Relaxed surfaces of La2Si2O7 (P21/c)

Miller indices refer to the conventional cell with roughly a = 5.5 Å, b = 8.8 Å, c = 14.2 Å, beta = 112.2°. A slab's termination, or an adsorbate's site, needn't be the most stable one. Unless it was free, the lattice is the bulk crystal's, which may come from another functional.

A (10-2) slab with Si4O10 beyond the crystal's formula (La20O80Si24), relaxed in r2SCAN+rVV10:
124
Lattice="8.7635 0 0 0 14.2538 0 0 0 29.7098" pbc="T T F"
O 1.557 4.245 7.831
O 2.824 11.372 7.831
O 8.416 1.01 8.316
O 4.729 8.137 8.316
O 4.321 0.998 8.924
La 8.513 3.233 8.923
O 4.022 3.716 8.873
O 0.061 8.125 8.924
La 4.633 10.36 8.923
O 0.36 10.843 8.873
Si 2.632 4.55 8.977
Si 1.75 11.677 8.977
O 3.004 6.167 9.16
O 1.378 13.294 9.16
Si 0.196 0.151 9.551
Si 4.648 2.406 9.628
Si 4.186 7.278 9.551
Si 8.497 9.533 9.628
O 7.809 5.319 9.926
O 5.336 12.446 9.926
O 6.23 2.623 9.952
O 6.915 9.75 9.952
O 1.748 4.231 10.324
O 5.333 6.412 10.3
O 2.634 11.358 10.324
O 7.812 13.539 10.3
O 0.9 1.262 10.53
O 3.482 8.389 10.53
La 0.942 6.794 10.651
La 3.44 13.921 10.651
Si 6.681 5.838 10.977
Si 6.464 12.964 10.977
O 3.903 2.237 11.099
O 0.479 9.364 11.099
O 7.475 7.012 11.838
O 5.671 14.138 11.838
O 6.351 4.698 12.081
O 6.794 11.825 12.081
La 1.833 2.768 12.321
La 2.549 9.895 12.321
La 5.89 2.339 12.536
La 7.256 9.466 12.536
O 1.179 5.139 12.845
O 3.203 12.266 12.845
O 2.545 0.503 12.942
O 1.837 7.629 12.942
O 8.037 2.856 13.515
O 5.108 9.983 13.515
Si 2.023 6.228 13.72
Si 2.359 13.355 13.72
O 3.918 3.17 13.787
O 0.464 10.297 13.787
O 3.58 5.803 13.938
O 0.802 12.93 13.938
La 7.71 5.548 13.966
La 5.435 12.674 13.966
O 5.652 0.817 14.542
O 7.493 7.944 14.542
Si 4.23 4.502 14.686
Si 0.152 11.629 14.686
O 1.435 2.503 14.818
O 2.947 9.63 14.818
O 5.817 4.624 14.891
O 7.328 11.75 14.891
Si 8.612 2.625 15.023
Si 4.533 9.752 15.023
O 1.27 6.31 15.168
O 3.111 13.437 15.168
La 3.328 1.579 15.743
La 1.054 8.706 15.743
O 7.962 1.324 15.772
O 5.183 8.451 15.772
O 8.3 3.957 15.923
O 4.845 11.083 15.923
Si 6.405 0.899 15.99
Si 6.74 8.026 15.99
O 3.656 4.271 16.195
O 0.726 11.398 16.195
O 6.927 6.624 16.768
O 6.219 13.751 16.768
O 5.561 1.988 16.865
O 7.585 9.115 16.865
La 1.508 4.788 17.174
La 2.874 11.914 17.174
La 6.215 4.359 17.389
La 6.93 11.486 17.389
O 1.969 2.429 17.629
O 2.412 9.556 17.629
O 3.093 0.115 17.872
O 1.289 7.242 17.872
O 8.285 4.89 18.61
O 4.861 12.017 18.61
Si 2.299 1.289 18.733
Si 2.083 8.416 18.733
La 5.324 0.333 19.059
La 7.822 7.46 19.059
O 5.282 5.865 19.18
O 7.864 12.992 19.18
O 0.951 0.715 19.41
O 6.129 2.896 19.386
O 3.431 7.841 19.41
O 7.016 10.023 19.386
O 3.427 1.808 19.784
O 1.848 4.504 19.758
O 0.955 8.935 19.784
O 2.534 11.631 19.758
Si 0.266 4.721 20.082
Si 4.115 11.848 20.082
Si 4.577 6.976 20.159
Si 8.568 14.103 20.159
O 7.385 0.96 20.55
O 5.76 8.087 20.55
Si 7.014 2.577 20.733
Si 6.132 9.704 20.733
O 8.404 3.411 20.837
La 4.131 3.893 20.787
O 8.703 6.129 20.786
O 4.742 10.538 20.837
La 0.251 11.02 20.787
O 4.442 13.255 20.786
O 4.034 6.117 21.393
O 0.347 13.244 21.393
O 5.939 2.882 21.879
O 7.206 10.009 21.879

A (10-2) slab with Si4O10 beyond the crystal's formula (La20O80Si24, net moment 3.9 μB), relaxed in r2SCAN+rVV10:
124
Lattice="8.7635 0 0 0 14.2538 0 0 0 29.7098" pbc="T T F"
O 1.564 4.295 7.812
O 2.818 11.422 7.812
O 8.443 1.057 8.314
O 4.702 8.184 8.314
O 4.46 1.079 8.821
O 8.685 8.206 8.821
La 8.565 3.254 8.881
O 4.01 3.778 8.878
La 4.58 10.381 8.881
O 0.371 10.905 8.878
Si 2.608 4.614 8.966
Si 1.774 11.741 8.966
O 2.971 6.23 9.181
O 1.411 13.357 9.181
Si 0.197 0.205 9.553
Si 4.636 2.493 9.633
Si 4.185 7.332 9.553
Si 8.51 9.62 9.633
O 6.217 2.618 9.945
O 7.816 5.348 9.94
O 6.929 9.745 9.945
O 5.329 12.475 9.94
O 1.755 4.271 10.332
O 5.323 6.435 10.291
O 2.626 11.398 10.332
O 7.822 13.562 10.291
O 0.879 1.304 10.568
O 3.503 8.43 10.568
La 0.923 6.74 10.712
La 3.458 13.867 10.712
Si 6.662 5.847 10.973
Si 6.484 12.974 10.973
O 3.869 2.209 11.054
O 0.513 9.336 11.054
O 7.46 7.019 11.849
O 5.685 14.146 11.849
O 6.326 4.701 12.072
O 6.82 11.828 12.072
La 1.797 2.765 12.3
La 2.585 9.892 12.3
La 5.876 2.345 12.545
La 7.269 9.472 12.545
O 1.144 5.163 12.828
O 3.238 12.29 12.828
O 2.563 0.509 12.956
O 1.819 7.636 12.956
O 8.003 2.872 13.53
O 5.143 9.999 13.53
Si 2.002 6.228 13.724
Si 2.38 13.355 13.724
O 3.899 3.165 13.769
O 0.483 10.292 13.769
O 3.557 5.794 13.928
O 0.825 12.921 13.928
La 7.673 5.547 13.969
La 5.472 12.674 13.969
O 5.638 0.83 14.537
O 7.507 7.956 14.537
Si 4.206 4.492 14.676
Si 0.176 11.619 14.676
O 1.408 2.512 14.81
O 2.974 9.639 14.81
O 5.79 4.614 14.9
O 7.356 11.741 14.9
Si 8.588 2.635 15.034
Si 4.557 9.762 15.034
O 1.256 6.297 15.172
O 3.125 13.424 15.172
La 3.292 1.58 15.741
La 1.09 8.707 15.741
O 7.938 1.333 15.781
O 5.207 8.46 15.781
O 8.281 3.962 15.941
O 4.865 11.089 15.941
Si 6.383 0.899 15.986
Si 6.762 8.026 15.986
O 3.621 4.255 16.18
O 0.761 11.382 16.18
O 6.945 6.618 16.753
O 6.2 13.745 16.753
O 5.526 1.963 16.882
O 7.619 9.09 16.882
La 1.494 4.782 17.165
La 2.888 11.909 17.165
La 6.179 4.362 17.409
La 6.967 11.489 17.409
O 1.944 2.426 17.638
O 2.438 9.553 17.638
O 3.079 0.107 17.861
O 1.303 7.234 17.861
Si 2.28 1.279 18.737
O 8.251 4.918 18.656
Si 2.102 8.406 18.737
O 4.895 12.045 18.656
La 5.305 0.387 18.998
La 7.84 7.514 18.998
O 5.261 5.823 19.141
O 7.884 12.95 19.141
O 0.941 0.692 19.418
O 6.137 2.856 19.378
O 3.44 7.819 19.418
O 7.008 9.983 19.378
O 3.434 1.778 19.77
O 1.835 4.509 19.765
O 0.947 8.905 19.77
O 2.547 11.636 19.765
Si 0.254 4.634 20.077
Si 4.128 11.761 20.077
Si 4.579 6.922 20.157
Si 8.566 14.049 20.157
O 7.353 0.897 20.529
O 5.792 8.024 20.529
Si 6.99 2.513 20.743
Si 6.155 9.64 20.743
O 8.392 3.349 20.832
La 4.183 3.873 20.829
O 4.753 10.476 20.832
La 0.199 11 20.829
O 0.078 6.047 20.889
O 4.304 13.174 20.889
O 4.062 6.069 21.396
O 0.32 13.196 21.396
O 5.946 2.832 21.898
O 7.199 9.959 21.898
